Relaxed structures: Pm-3m PaIr3(100) on I4/mmm ZrH2(101)

3 cells of PaIr3(100) on 5 of ZrH2(101), with [011] along [10-1]; the film is strained by +2.1% and −1.1% in the plane and −0.4% along its normal. The learned potential PET-MAD placed the film on the substrate, for up to three pairs of terminations. DFT then relaxed up to 6 Å on each side of the interface, with the rest of the substrate held and the rest of the film rigid, and the same atoms of each slab alone.

The interface (40 H, 27 Ir, 9 Pa and 20 Zr atoms), relaxed in r2SCAN+rVV10:
96
Lattice="-4.8123 2.9819 0 -7.0255 -5.9639 0 0 0 35.84" pbc="T T F"
H -9.425 -4.475 7.067
H -6.095 -4.475 7.067
H -7.578 -1.493 7.067
H -4.248 -1.493 7.067
H -5.73 1.489 7.067
Zr -7.729 -3.468 7.931
Zr -4.399 -3.468 7.931
Zr -5.881 -0.486 7.931
Zr -2.551 -0.486 7.931
Zr -4.033 2.496 7.931
H -9.409 -2.429 8.591
H -6.079 -2.429 8.591
H -7.561 0.552 8.591
H -4.231 0.552 8.591
H -0.901 0.552 8.591
H -7.955 -3.33 9.96
H -4.625 -3.33 9.96
H -6.107 -0.348 9.96
H -2.777 -0.348 9.96
H -4.259 2.634 9.96
Zr -9.627 -2.292 10.717
Zr -6.298 -2.292 10.717
Zr -2.967 -2.292 10.717
Zr -4.45 0.69 10.717
Zr -1.12 0.69 10.717
H -6.479 -4.243 11.4
H -7.961 -1.261 11.4
H -4.631 -1.261 11.4
H -6.114 1.721 11.4
H -2.784 1.721 11.4
H -8.304 -5.162 12.806
H -9.78 -2.201 12.784
H -6.446 -2.2 12.789
H -3.114 -2.193 12.784
H -4.621 0.784 12.806
Zr -6.628 -4.151 13.495
Zr -8.131 -1.152 13.471
Zr -4.781 -1.169 13.496
Zr -1.48 -1.137 13.497
Zr -2.973 1.83 13.489
H -8.271 -3.132 14.155
H -4.943 -3.131 14.241
H -6.422 -0.149 14.167
H -3.106 -0.12 14.277
H -4.604 2.83 14.281
H -6.574 -4.162 15.534
H -4.752 -1.211 15.538
H -8.161 -1.128 15.533
H -10.014 -4.096 15.576
H -1.524 -1.136 15.578
H -1.432 0.839 16.236
H -4.713 0.909 16.181
Zr -8.243 -3.192 16.259
Zr -6.352 -0.126 16.282
Zr -5.019 -3.089 16.429
H -6.643 -2.068 16.523
Zr -3.147 -0.185 16.541
Zr -11.593 -3.066 16.567
H -3.237 -2.225 16.88
H -9.8 -2.082 16.862
Ir -6.897 -3.777 18.563
Ir -9.341 -2.257 18.556
Ir -5.285 -1.177 18.571
Ir -7.746 0.322 18.57
Ir -1.408 -0.241 18.664
Ir -3.803 1.284 18.664
Pa -7.314 -1.723 20.534
Ir -8.865 -4.2 20.571
Ir -4.913 -3.213 20.577
Pa -11.257 -2.678 20.603
Pa -3.401 -0.751 20.601
Ir -5.784 0.77 20.582
Ir -6.893 -3.702 22.615
Ir -9.293 -2.215 22.613
Ir -5.356 -1.222 22.614
Ir -1.411 -0.22 22.612
Ir -7.753 0.265 22.616
Ir -3.816 1.267 22.613
Ir -8.865 -4.198 24.631
Ir -4.919 -3.204 24.631
Pa -11.274 -2.711 24.616
Pa -7.328 -1.717 24.616
Pa -3.382 -0.723 24.616
Ir -5.786 0.772 24.631
Ir -6.889 -3.702 26.662
Ir -9.297 -2.213 26.662
Ir -5.351 -1.219 26.662
Ir -1.405 -0.225 26.662
Ir -7.756 0.274 26.662
Ir -3.81 1.268 26.662
Ir -8.864 -4.205 28.573
Ir -4.918 -3.211 28.573
Ir -5.784 0.765 28.573
Pa -11.268 -2.713 28.743
Pa -7.322 -1.719 28.743
Pa -3.376 -0.725 28.743

The strained slab of Pm-3m PaIr3(100) alone (27 Ir and 9 Pa atoms), relaxed in r2SCAN+rVV10:
36
Lattice="-4.8123 2.9819 0 -7.0255 -5.9639 0 0 0 24" pbc="T T F"
Ir -6.877 -3.719 6.979
Ir -9.282 -2.224 6.977
Ir -5.338 -1.23 6.976
Ir -1.391 -0.236 6.976
Ir -7.743 0.255 6.979
Ir -3.798 1.25 6.979
Pa -11.256 -2.724 8.801
Pa -7.309 -1.731 8.803
Pa -3.364 -0.736 8.801
Ir -8.851 -4.214 8.926
Ir -4.904 -3.221 8.926
Ir -5.771 0.756 8.926
Ir -6.879 -3.717 10.9
Ir -9.286 -2.225 10.892
Ir -5.339 -1.231 10.893
Ir -1.394 -0.237 10.892
Ir -7.745 0.259 10.9
Ir -3.8 1.253 10.9
Ir -8.852 -4.211 12.912
Ir -4.906 -3.217 12.912
Pa -11.261 -2.723 12.897
Pa -7.314 -1.73 12.897
Pa -3.369 -0.736 12.897
Ir -5.772 0.759 12.912
Ir -6.876 -3.715 14.943
Ir -9.284 -2.226 14.943
Ir -5.338 -1.232 14.943
Ir -1.392 -0.238 14.943
Ir -7.742 0.261 14.943
Ir -3.796 1.255 14.943
Ir -8.85 -4.218 16.855
Ir -4.904 -3.224 16.855
Ir -5.771 0.752 16.855
Pa -11.255 -2.726 17.024
Pa -7.309 -1.732 17.024
Pa -3.363 -0.738 17.024

The interface (40 H, 27 Ir, 9 Pa and 20 Zr atoms), relaxed in r2SCAN+rVV10:
96
Lattice="-4.8123 2.9819 0 -7.0255 -5.9639 0 0 0 38.4" pbc="T T F"
H -9.425 -4.475 7.694
H -6.095 -4.475 7.694
H -7.578 -1.493 7.694
H -4.248 -1.493 7.694
H -5.73 1.489 7.694
Zr -7.729 -3.468 8.559
Zr -4.399 -3.468 8.559
Zr -5.881 -0.486 8.559
Zr -2.551 -0.486 8.559
Zr -4.033 2.496 8.559
H -9.409 -2.429 9.219
H -6.079 -2.429 9.219
H -7.561 0.552 9.219
H -4.231 0.552 9.219
H -0.901 0.552 9.219
H -7.955 -3.33 10.588
H -4.625 -3.33 10.588
H -6.107 -0.348 10.588
H -2.777 -0.348 10.588
H -4.259 2.634 10.588
Zr -9.627 -2.292 11.345
Zr -6.298 -2.292 11.345
Zr -2.967 -2.292 11.345
Zr -4.45 0.69 11.345
Zr -1.12 0.69 11.345
H -6.479 -4.243 12.027
H -7.961 -1.261 12.027
H -4.631 -1.261 12.027
H -6.114 1.721 12.027
H -2.784 1.721 12.027
H -8.307 -5.153 13.418
H -9.766 -2.198 13.392
H -6.424 -2.202 13.401
H -3.103 -2.159 13.4
H -4.628 0.788 13.429
Zr -6.593 -4.166 14.132
Zr -10 -4.119 14.124
Zr -8.114 -1.128 14.06
Zr -1.467 -1.115 14.144
Zr -4.773 -1.179 14.177
H -8.264 -3.122 14.641
H -6.424 -0.119 14.749
H -4.928 -3.139 14.756
H -11.62 -3.112 14.924
H -3.112 -0.098 14.892
H -8.181 -1.043 16.05
H -6.726 -4.159 16.159
H -10.049 -4.072 16.177
H -4.88 -1.133 16.235
H -1.54 -1.041 16.24
Zr -8.276 -2.963 16.64
Zr -6.6 -0.048 16.79
Zr -3.215 -0.065 17.001
H -8.499 -5.009 17.237
Zr -11.547 -2.968 17.198
H -9.883 -1.566 17.235
H -6.774 -1.967 17.457
H -4.906 1.037 17.526
H -3.243 -1.994 17.738
Zr -5.078 -2.528 18.353
Ir -9.519 -2.163 18.789
Ir -8.575 -4.696 18.919
Ir -5.243 0.152 18.986
Pa -7.418 -0.466 20.826
Pa -6.493 -4.49 20.858
Ir -4.998 -1.936 20.925
Pa -3.361 0.518 20.887
Ir -5.829 1.996 20.936
Ir -8.87 -2.979 21.084
Ir -6.915 -2.428 22.918
Ir -2.978 -1.463 22.923
Ir -9.326 -0.922 22.893
Ir -5.394 0.047 22.921
Ir -8.453 -4.959 22.955
Ir -10.871 -3.45 22.959
Pa -6.484 -4.436 24.949
Ir -8.891 -2.945 24.95
Ir -4.945 -1.951 24.95
Pa -7.35 -0.46 24.949
Pa -3.404 0.534 24.949
Ir -5.811 2.025 24.95
Ir -8.456 -4.935 26.934
Ir -9.322 -0.959 26.934
Ir -5.376 0.035 26.934
Ir -10.862 -3.441 26.984
Ir -6.916 -2.446 26.984
Ir -2.97 -1.453 26.984
Ir -8.891 -2.948 28.923
Ir -4.945 -1.954 28.923
Ir -5.811 2.022 28.923
Pa -6.486 -4.44 29.129
Pa -7.352 -0.464 29.129
Pa -3.406 0.53 29.129
Ir -10.859 -3.446 30.74
Ir -6.913 -2.452 30.74
Ir -2.967 -1.458 30.74

The strained slab of Pm-3m PaIr3(100) alone (27 Ir and 9 Pa atoms), relaxed in r2SCAN+rVV10:
36
Lattice="-4.8123 2.9819 0 -7.0255 -5.9639 0 0 0 25.6" pbc="T T F"
Ir -8.396 -4.958 7.042
Ir -9.263 -0.982 7.042
Ir -5.317 0.012 7.042
Pa -6.421 -4.46 8.668
Pa -7.287 -0.485 8.668
Pa -3.341 0.51 8.668
Ir -8.826 -2.969 8.839
Ir -4.88 -1.975 8.839
Ir -5.747 2.001 8.839
Ir -8.393 -4.957 10.796
Ir -10.799 -3.466 10.81
Ir -6.853 -2.472 10.81
Ir -2.907 -1.478 10.81
Ir -9.259 -0.981 10.796
Ir -5.313 0.013 10.796
Pa -6.419 -4.46 12.8
Ir -8.826 -2.969 12.801
Ir -4.88 -1.975 12.801
Pa -7.285 -0.484 12.8
Pa -3.34 0.51 12.8
Ir -5.747 2.001 12.801
Ir -8.391 -4.959 14.785
Ir -10.798 -3.464 14.835
Ir -6.852 -2.47 14.835
Ir -2.906 -1.476 14.835
Ir -9.258 -0.983 14.785
Ir -5.312 0.011 14.785
Ir -8.826 -2.971 16.774
Ir -4.88 -1.977 16.774
Ir -5.747 1.999 16.774
Pa -6.421 -4.464 16.98
Pa -7.287 -0.488 16.98
Pa -3.341 0.506 16.98
Ir -10.795 -3.47 18.591
Ir -6.849 -2.476 18.591
Ir -2.903 -1.482 18.591
